Relaxed structures: Fm-3m Au(110) on R3c BiFeO3(11-20)

4 cells of Au(110) on 1 of BiFeO3(11-20), with [1-10] along [1-10-1]; the film is strained by −3.7% and −4.4% in the plane and +6.9% along its normal. The learned potential PET-MAD placed the film on the substrate, for up to three pairs of terminations. DFT then relaxed up to 6 Å on each side of the interface, with the rest of the substrate held and the rest of the film rigid, and the same atoms of each slab alone.

The interface (Au32Bi14Fe14O42), relaxed in r2SCAN+rVV10:
102
Lattice="5.5861 0 0 0.056 7.88 0 0 0 44.8" pbc="T T F"
O 1.522 2.334 6.663
O 3.666 6.381 6.821
O 0.535 4.787 7.138
Bi 2.455 4.112 7.51
Fe 5.257 6.23 7.724
O 0.269 0.144 7.943
Fe 0.297 2.053 7.95
Bi 2.62 0.006 7.952
O 4.515 2.692 8.988
O 2.014 6.145 9.087
O 1.663 2.656 9.313
O 4.798 6.052 9.552
O 3.372 0.372 10.189
Fe 3.112 2.246 10.54
Bi 0.065 3.957 10.568
Fe 3.115 6.069 10.595
Bi 0.062 7.845 10.607
O 3.373 4.194 10.957
O 4.91 2.113 11.688
O 1.757 6.564 11.889
O 4.549 6.59 12.071
O 2.11 2.106 12.218
O 0.609 4.245 12.958
Bi 2.832 0.027 13.342
Fe 0.333 2.194 13.342
Bi 2.86 3.967 13.342
Fe 0.361 6.134 13.342
O 0.581 0.304 13.726
O 2.138 6.046 14.466
O 4.521 2.65 14.613
O 1.728 2.65 14.85
O 4.931 6.046 14.997
O 3.374 0.304 15.737
Bi 0.039 0.027 16.121
Fe 3.126 2.194 16.121
Bi 0.067 3.967 16.121
Fe 3.154 6.134 16.121
O 3.402 4.245 16.505
O 4.903 2.106 17.245
O 1.756 6.59 17.392
O 4.549 6.59 17.629
O 2.11 2.106 17.776
O 0.609 4.245 18.516
Bi 2.832 0.027 18.9
Fe 0.333 2.194 18.9
Bi 2.86 3.967 18.9
Fe 0.361 6.134 18.9
O 0.581 0.304 19.284
O 2.138 6.046 20.024
O 4.512 2.697 20.148
O 1.74 2.655 20.421
O 4.919 6.027 20.558
O 3.379 0.295 21.286
Bi 0.056 0.012 21.672
Fe 3.135 2.182 21.703
Bi 0.087 3.972 21.653
Fe 3.166 6.14 21.689
O 3.437 4.246 22.137
O 4.95 2.072 22.654
O 1.715 6.499 22.847
O 4.536 6.635 23.266
O 2.138 2.146 23.394
O 0.536 4.184 24.144
Fe 0.509 6.168 24.325
Fe 0.233 2.167 24.373
Bi 2.885 3.972 24.472
Bi 2.901 0.102 24.644
O 0.674 0.354 24.716
O 4.202 2.28 25.319
O 2.036 6.073 25.476
Au 1.679 3.181 27.186
Au 4.496 3.329 27.248
Au 4.463 7.151 27.307
Au 1.655 7.237 27.363
Au 0.249 1.276 28.784
Au 3.046 1.279 28.775
Au 0.263 5.164 28.771
Au 3.057 5.156 28.786
Au 1.667 7.129 30.337
Au 1.648 3.225 30.373
Au 4.442 3.194 30.351
Au 4.462 7.167 30.368
Au 0.235 1.238 31.904
Au 3.019 1.237 31.903
Au 0.254 5.183 31.907
Au 3.055 5.184 31.902
Au 1.638 3.209 33.464
Au 4.431 3.209 33.464
Au 1.666 7.149 33.464
Au 4.459 7.149 33.464
Au 0.23 1.238 35.017
Au 3.023 1.238 35.017
Au 0.258 5.178 35.017
Au 3.051 5.178 35.017
Au 1.64 3.207 36.643
Au 4.433 3.207 36.643
Au 1.668 7.147 36.643
Au 4.461 7.147 36.643
Au 0.232 1.238 38.094
Au 3.025 1.238 38.094
Au 0.26 5.178 38.094
Au 3.053 5.178 38.094

The strained slab of Fm-3m Au(110) alone (Au32), relaxed in r2SCAN+rVV10:
32
Lattice="5.5861 0 0 0.056 7.88 0 0 0 24" pbc="T T F"
Au 1.64 3.221 6.63
Au 4.433 3.221 6.63
Au 1.668 7.161 6.63
Au 4.461 7.161 6.63
Au 0.229 1.252 8.076
Au 3.022 1.252 8.076
Au 0.257 5.191 8.076
Au 3.05 5.191 8.076
Au 1.638 3.221 9.686
Au 4.431 3.221 9.686
Au 1.666 7.161 9.686
Au 4.459 7.161 9.686
Au 0.227 1.252 11.218
Au 3.02 1.252 11.218
Au 0.255 5.192 11.218
Au 3.047 5.192 11.218
Au 1.636 3.222 12.791
Au 4.429 3.222 12.791
Au 1.664 7.162 12.791
Au 4.457 7.162 12.791
Au 0.228 1.252 14.343
Au 3.021 1.252 14.343
Au 0.256 5.191 14.343
Au 3.049 5.191 14.343
Au 1.639 3.22 15.97
Au 4.432 3.22 15.97
Au 1.667 7.16 15.97
Au 4.46 7.16 15.97
Au 0.231 1.251 17.421
Au 3.024 1.251 17.421
Au 0.259 5.191 17.421
Au 3.052 5.191 17.421

The interface (Au32Bi14Fe14O42), relaxed in r2SCAN+rVV10:
102
Lattice="5.5861 0 0 0.056 7.88 0 0 0 44.8" pbc="T T F"
O 4.912 6.392 6.652
O 4.063 2.025 6.821
O 0.681 3.94 7.295
Bi 3.659 0.005 7.535
Bi 2.898 3.822 7.767
Fe 0.043 2.312 7.964
Fe 0.363 5.732 7.967
O 0.051 0.487 8.307
O 2.006 5.811 8.898
O 1.801 2.571 9.183
O 4.423 2.894 9.298
O 4.821 5.988 9.512
O 3.378 0.286 10.193
Fe 3.048 6.154 10.526
Bi 5.575 0.065 10.634
Fe 3.067 2.179 10.591
Bi 5.564 4.093 10.767
O 3.353 4.306 11.094
O 4.871 2.115 11.776
O 1.758 6.572 11.892
O 4.549 6.59 12.119
O 2.11 2.106 12.266
O 0.609 4.245 13.006
Bi 2.832 0.027 13.39
Fe 0.333 2.194 13.39
Bi 2.86 3.967 13.39
Fe 0.361 6.134 13.39
O 0.581 0.304 13.774
O 2.138 6.046 14.514
O 4.521 2.65 14.661
O 1.728 2.65 14.898
O 4.931 6.046 15.045
O 3.374 0.304 15.785
Bi 0.039 0.027 16.169
Fe 3.126 2.194 16.169
Bi 0.067 3.967 16.169
Fe 3.154 6.134 16.169
O 3.402 4.245 16.553
O 4.903 2.106 17.294
O 1.756 6.59 17.44
O 4.549 6.59 17.677
O 2.11 2.106 17.824
O 0.609 4.245 18.564
Bi 2.832 0.027 18.948
Fe 0.333 2.194 18.948
Bi 2.86 3.967 18.948
Fe 0.361 6.134 18.948
O 0.581 0.304 19.332
O 2.138 6.046 20.073
O 4.51 2.696 20.186
O 1.757 2.648 20.493
O 4.877 5.995 20.532
O 3.441 0.301 21.305
Bi 0.074 0.047 21.654
Bi 0.121 4 21.678
Fe 3.17 2.197 21.758
Fe 3.194 6.113 21.759
O 3.481 4.207 22.264
O 5.043 2.028 22.639
O 4.65 6.634 23.067
O 1.958 6.45 23.261
O 2.221 1.959 23.458
O 0.616 4.129 24.045
Fe 0.348 2.157 24.344
Fe 0.281 6.087 24.389
Bi 2.832 0.122 24.594
Bi 3.077 4.058 24.677
O 0.659 0.276 24.826
O 4.318 2.356 25.28
O 4.459 5.688 25.539
Au 1.921 3.004 27.252
Au 1.951 6.859 27.288
Au 4.747 6.963 27.32
Au 4.747 3.007 27.377
Au 0.523 0.967 28.778
Au 3.295 0.981 28.78
Au 0.544 4.937 28.825
Au 3.325 4.934 28.841
Au 4.72 2.942 30.344
Au 1.926 2.916 30.373
Au 1.949 6.891 30.398
Au 4.745 6.898 30.387
Au 0.513 0.981 31.933
Au 3.31 0.978 31.932
Au 0.544 4.903 31.928
Au 3.335 4.904 31.926
Au 1.923 2.94 33.49
Au 4.716 2.94 33.49
Au 1.951 6.88 33.49
Au 4.744 6.88 33.49
Au 0.515 0.97 35.042
Au 3.308 0.97 35.042
Au 0.543 4.91 35.042
Au 3.336 4.91 35.042
Au 1.925 2.938 36.669
Au 4.718 2.938 36.669
Au 1.953 6.878 36.669
Au 4.747 6.878 36.669
Au 0.517 0.969 38.12
Au 3.311 0.969 38.12
Au 0.545 4.909 38.12
Au 3.339 4.909 38.12

The interface (Au32Bi14Fe14O42), relaxed in r2SCAN+rVV10:
102
Lattice="5.5861 0 0 0.056 7.88 0 0 0 46.08" pbc="T T F"
O 1.236 6.651 7.139
O 1.953 2.045 7.494
Bi 2.511 0.028 8.138
O 0.556 4.12 8.141
Bi 2.807 3.88 8.393
Fe 0.474 5.918 8.631
Fe 0.45 2.299 8.755
O 0.591 0.458 9.065
O 2.131 5.901 9.638
O 4.46 2.699 9.734
O 1.821 2.822 10.061
O 4.902 6.094 10.076
O 3.373 0.312 10.899
Fe 3.128 6.19 11.222
Bi 0.006 0.077 11.281
Fe 3.163 2.195 11.261
Bi 5.613 4.102 11.361
O 3.432 4.306 11.679
O 4.884 2.174 12.384
O 1.757 6.551 12.545
O 4.549 6.59 12.745
O 2.11 2.106 12.892
O 0.609 4.245 13.633
Bi 2.832 0.027 14.016
Fe 0.333 2.194 14.016
Bi 2.86 3.967 14.016
Fe 0.361 6.134 14.016
O 0.581 0.304 14.4
O 2.138 6.046 15.141
O 4.521 2.65 15.287
O 1.728 2.65 15.525
O 4.931 6.046 15.671
O 3.374 0.304 16.412
Bi 0.039 0.027 16.796
Fe 3.126 2.194 16.796
Bi 0.067 3.967 16.796
Fe 3.154 6.134 16.796
O 3.402 4.245 17.179
O 4.903 2.106 17.92
O 1.756 6.59 18.067
O 4.549 6.59 18.304
O 2.11 2.106 18.45
O 0.609 4.245 19.191
Bi 2.832 0.027 19.575
Fe 0.333 2.194 19.575
Bi 2.86 3.967 19.575
Fe 0.361 6.134 19.575
O 0.581 0.304 19.958
O 2.138 6.046 20.699
O 4.516 2.598 20.849
O 1.734 2.645 21.069
O 4.942 6.078 21.263
O 3.374 0.306 21.913
Bi 0.011 0.12 22.239
Fe 3.096 2.2 22.379
Bi 5.607 3.982 22.365
Fe 3.14 6.15 22.36
O 3.387 4.264 22.753
O 4.835 2.116 23.543
O 1.679 6.685 23.463
O 2.059 1.939 23.941
O 4.446 6.639 23.972
O 0.622 4.296 24.604
Fe 0.497 6.212 24.893
Fe 0.476 2.029 25.001
Bi 2.756 3.972 25.321
Bi 2.979 7.842 25.31
O 0.556 0.204 25.575
O 2.159 5.956 25.985
O 1.428 2.703 26.486
Au 0.776 0.108 28.064
Au 3.578 0.126 28.115
Au 0.776 4.077 28.112
Au 3.617 4.006 28.194
Au 2.188 2.037 29.642
Au 4.993 2.032 29.634
Au 2.223 6.015 29.585
Au 5.039 6.005 29.56
Au 3.585 0.043 31.19
Au 0.783 0.068 31.177
Au 0.81 4.022 31.175
Au 3.599 4.028 31.186
Au 2.193 2.036 32.725
Au 4.981 2.04 32.722
Au 2.218 5.98 32.731
Au 5.014 5.974 32.726
Au 0.779 0.066 34.288
Au 3.572 0.066 34.288
Au 0.807 4.006 34.288
Au 3.6 4.006 34.288
Au 2.192 2.036 35.84
Au 4.985 2.036 35.84
Au 2.22 5.976 35.84
Au 5.013 5.976 35.84
Au 0.781 0.064 37.467
Au 3.574 0.064 37.467
Au 0.809 4.004 37.467
Au 3.602 4.004 37.467
Au 2.194 2.035 38.918
Au 4.987 2.035 38.918
Au 2.222 5.975 38.918
Au 5.015 5.975 38.918
